Relaxed structures: I4/m CsAgO(100) on F-43m InP(110)

2 cells of CsAgO(100) on 5 of InP(110), with [001] along [001]; the film is strained by +2.8% and −4.3% in the plane and +0.7% along its normal. The learned potential PET-MAD placed the film on the substrate, for up to three pairs of terminations. DFT then relaxed up to 6 Å on each side of the interface, with the rest of the substrate held and the rest of the film rigid, and the same atoms of each slab alone.

The interface (32 Ag, 32 Cs, 55 In, 32 O and 55 P atoms), relaxed in r2SCAN+rVV10:
206
Lattice="0 5.886 0 -20.8102 0 0 0 0 57.6" pbc="T T F"
P -18.731 4.235 7.002
P -14.569 4.235 7.002
P -10.407 4.235 7.002
P -6.245 4.235 7.002
P -2.083 4.235 7.002
In -16.651 5.468 7.663
In -12.489 5.468 7.663
In -8.327 5.468 7.663
In -4.165 5.468 7.663
In -0.003 5.468 7.663
In -18.727 2.93 9.223
In -14.565 2.93 9.223
In -10.403 2.93 9.223
In -6.24 2.93 9.223
In -2.079 2.93 9.223
P -16.646 1.466 9.323
P -12.484 1.466 9.323
P -8.322 1.466 9.323
P -4.16 1.466 9.323
P 0.002 1.466 9.323
P -18.728 4.383 11.357
P -14.566 4.383 11.357
P -10.404 4.383 11.357
P -6.242 4.383 11.357
P -2.08 4.383 11.357
In -16.646 5.865 11.417
In -12.484 5.865 11.417
In -8.322 5.865 11.417
In -4.16 5.865 11.417
In 0.002 5.865 11.417
P -16.648 1.472 13.463
P -12.486 1.472 13.463
P -8.324 1.472 13.463
P -4.162 1.472 13.463
P 0 1.472 13.463
In -18.729 2.943 13.463
In -14.567 2.943 13.463
In -10.405 2.943 13.463
In -6.243 2.943 13.463
In -2.081 2.943 13.463
In -16.648 0 15.544
In -12.486 0 15.544
In -8.324 0 15.544
In -4.162 0 15.544
In 0 0 15.544
P -18.729 4.415 15.544
P -14.567 4.415 15.544
P -10.405 4.415 15.544
P -6.243 4.415 15.544
P -2.081 4.415 15.544
P -16.648 1.472 17.625
P -12.486 1.472 17.625
P -8.324 1.472 17.625
P -4.162 1.472 17.625
P 0 1.472 17.625
In -18.729 2.943 17.625
In -14.567 2.943 17.625
In -10.405 2.943 17.625
In -6.243 2.943 17.625
In -2.081 2.943 17.625
In -16.648 0 19.706
In -12.486 0 19.706
In -8.324 0 19.706
In -4.162 0 19.706
In 0 0 19.706
P -18.729 4.415 19.706
P -14.567 4.415 19.706
P -10.405 4.415 19.706
P -6.243 4.415 19.706
P -2.081 4.415 19.706
P -16.648 1.472 21.787
P -12.486 1.472 21.787
P -8.324 1.472 21.787
P -4.162 1.472 21.787
P 0 1.472 21.787
In -18.729 2.943 21.787
In -14.567 2.943 21.787
In -10.405 2.943 21.787
In -6.243 2.943 21.787
In -2.081 2.943 21.787
In -8.293 5.849 23.823
In -0.036 5.848 23.823
In -16.634 5.868 23.839
In -12.507 5.868 23.839
In -4.165 0.01 23.873
P -18.727 4.415 23.861
P -14.57 4.378 23.905
P -10.413 4.417 23.859
P -6.222 4.375 23.914
P -2.109 4.375 23.914
P -16.62 1.48 25.927
P -12.524 1.482 25.924
P -8.32 1.48 25.851
P -0.015 1.478 25.851
In -18.735 2.901 25.922
In -10.409 2.904 25.919
P -4.168 1.481 25.994
In -14.572 2.986 26.071
In -6.268 2.966 26.093
In -2.069 2.964 26.09
In -4.17 5.48 27.682
In -16.654 5.57 27.674
In -12.492 5.573 27.669
In -20.716 5.718 27.748
In -8.438 5.727 27.752
P -18.674 4.199 28.083
P -10.476 4.202 28.077
P -14.571 4.305 28.316
P -6.326 4.316 28.288
P -2.016 4.31 28.288
O -20.227 1.013 29.405
O -8.941 1.031 29.4
Ag -18.398 0.448 30.306
Ag -10.765 0.484 30.314
Ag -0.86 0.394 30.742
Ag -7.487 0.465 30.745
Cs -19.971 3.32 30.958
Cs -9.194 3.36 30.954
Cs -16.359 3.246 31.469
Cs -12.799 3.281 31.544
O -16.922 0.237 31.723
O -12.238 0.277 31.732
Cs -2.488 3.134 31.896
Cs -5.866 3.246 31.905
O -2.088 0.056 32.327
O -6.251 0.179 32.331
Ag -18.308 0.27 33.222
Ag -10.851 0.299 33.23
Ag -0.457 0.189 33.525
Ag -7.889 0.252 33.526
Cs -14.589 0.292 33.559
O -14.57 3.23 34.104
O -4.165 3.207 34.139
Cs -4.166 0.261 34.201
O -19.652 0.278 34.764
O -9.505 0.292 34.769
Cs -19.741 3.204 35.124
Cs -9.413 3.224 35.124
Ag -16.041 3.22 35.548
Ag -5.635 3.22 35.548
Ag -13.105 3.216 35.555
Ag -2.7 3.216 35.555
Cs -17.781 0.281 36.995
Cs -11.379 0.262 37.005
Cs -7.376 0.281 36.995
Cs -0.974 0.262 37.005
O -17.492 3.216 36.992
O -11.659 3.21 37.005
O -7.087 3.216 36.992
O -1.254 3.21 37.005
Ag -16.052 3.216 38.446
Ag -13.113 3.202 38.448
Ag -5.647 3.216 38.446
Ag -2.708 3.202 38.448
Cs -19.781 3.221 38.968
Cs -9.376 3.221 38.968
O -19.771 0.279 39.218
O -9.366 0.279 39.218
O -14.585 3.205 39.873
O -4.18 3.205 39.873
Cs -14.581 0.264 40.13
Cs -4.176 0.264 40.13
Ag -10.838 0.277 40.644
Ag -0.433 0.277 40.644
Ag -18.308 0.273 40.65
Ag -7.902 0.273 40.65
O -16.861 0.267 42.1
O -12.29 0.273 42.088
O -6.456 0.267 42.1
O -1.884 0.273 42.088
Cs -16.582 3.205 42.101
Cs -12.578 3.224 42.09
Cs -6.177 3.205 42.101
Cs -2.173 3.224 42.09
Ag -18.316 0.259 43.544
Ag -10.85 0.273 43.541
Ag -7.911 0.259 43.544
Ag -0.445 0.273 43.541
Cs -14.579 0.278 44.064
Cs -4.173 0.278 44.064
O -14.578 3.224 44.268
O -4.173 3.224 44.268
O -19.788 0.264 44.981
O -9.383 0.264 44.981
Cs -19.775 3.205 45.363
Cs -9.37 3.205 45.363
Ag -16.034 3.218 45.706
Ag -13.116 3.215 45.697
Ag -5.628 3.218 45.706
Ag -2.711 3.215 45.697
O -11.685 3.203 47.143
O -1.28 3.203 47.143
Cs -17.843 0.266 47.218
Cs -11.327 0.261 47.21
Cs -7.438 0.266 47.218
Cs -0.922 0.261 47.21
O -17.457 3.206 47.159
O -7.052 3.206 47.159
Ag -16.033 3.213 48.619
Ag -13.102 3.209 48.612
Ag -5.628 3.213 48.619
Ag -2.697 3.209 48.612
O -14.563 3.213 50.023
O -4.158 3.213 50.023
Cs -14.583 0.27 50.575
Cs -4.178 0.27 50.575

The strained slab of I4/m CsAgO(100) alone (32 Ag, 32 Cs and 32 O atoms), relaxed in r2SCAN+rVV10:
96
Lattice="0 5.886 0 -20.8102 0 0 0 0 35.84" pbc="T T F"
Cs -19.779 3.224 6.931
Cs -9.374 3.224 6.931
O -19.776 0.282 7.423
O -9.371 0.282 7.423
Ag -18.332 0.278 8.861
Ag -10.82 0.279 8.855
Ag -7.927 0.278 8.861
Ag -0.415 0.279 8.855
O -16.901 0.274 10.316
O -12.257 0.276 10.305
O -6.495 0.274 10.316
O -1.852 0.276 10.305
Cs -16.558 3.218 10.306
Cs -12.604 3.219 10.299
Cs -6.153 3.218 10.306
Cs -2.198 3.219 10.299
Ag -18.335 0.274 11.764
Ag -10.829 0.276 11.759
Ag -7.93 0.274 11.764
Ag -0.424 0.276 11.76
Cs -14.577 0.277 12.095
Cs -4.171 0.277 12.095
O -14.574 3.221 12.485
O -4.168 3.221 12.485
O -19.788 0.274 13.206
O -9.383 0.274 13.206
Cs -19.785 3.217 13.455
Cs -9.38 3.217 13.455
Ag -16.044 3.221 13.922
Ag -13.109 3.217 13.929
Ag -5.639 3.221 13.922
Ag -2.704 3.217 13.929
Cs -17.784 0.282 15.369
Cs -11.383 0.262 15.379
Cs -7.379 0.282 15.369
Cs -0.978 0.262 15.379
O -17.496 3.217 15.366
O -11.662 3.211 15.379
O -7.09 3.217 15.366
O -1.257 3.211 15.379
Ag -16.056 3.217 16.82
Ag -13.117 3.203 16.822
Ag -5.651 3.217 16.82
Ag -2.712 3.203 16.822
Cs -19.785 3.222 17.342
Cs -9.38 3.222 17.342
O -19.774 0.28 17.592
O -9.369 0.28 17.592
O -14.588 3.206 18.247
O -4.183 3.206 18.247
Cs -14.585 0.264 18.504
Cs -4.18 0.264 18.504
Ag -18.311 0.274 19.024
Ag -10.842 0.278 19.018
Ag -7.906 0.274 19.024
Ag -0.436 0.278 19.018
O -16.865 0.268 20.474
O -12.293 0.274 20.462
O -6.46 0.268 20.474
O -1.888 0.274 20.462
Cs -16.585 3.205 20.474
Cs -12.582 3.225 20.464
Cs -6.18 3.205 20.474
Cs -2.177 3.225 20.464
Ag -18.319 0.26 21.917
Ag -10.853 0.274 21.915
Ag -7.914 0.26 21.917
Ag -0.448 0.274 21.915
Cs -14.582 0.279 22.438
Cs -4.177 0.279 22.438
O -14.582 3.225 22.642
O -4.177 3.225 22.642
O -19.792 0.265 23.355
O -9.387 0.265 23.355
Cs -19.778 3.206 23.736
Cs -9.373 3.206 23.736
Ag -16.037 3.219 24.079
Ag -13.12 3.215 24.071
Ag -5.632 3.219 24.079
Ag -2.715 3.215 24.071
O -17.46 3.207 25.533
O -11.688 3.204 25.516
O -7.055 3.207 25.533
O -1.283 3.204 25.516
Cs -17.846 0.267 25.591
Cs -11.331 0.261 25.584
Cs -7.441 0.267 25.591
Cs -0.925 0.261 25.584
Ag -16.036 3.213 26.993
Ag -13.106 3.21 26.986
Ag -5.631 3.213 26.993
Ag -2.701 3.21 26.986
O -14.567 3.213 28.397
O -4.162 3.213 28.397
Cs -14.587 0.27 28.949
Cs -4.182 0.27 28.949
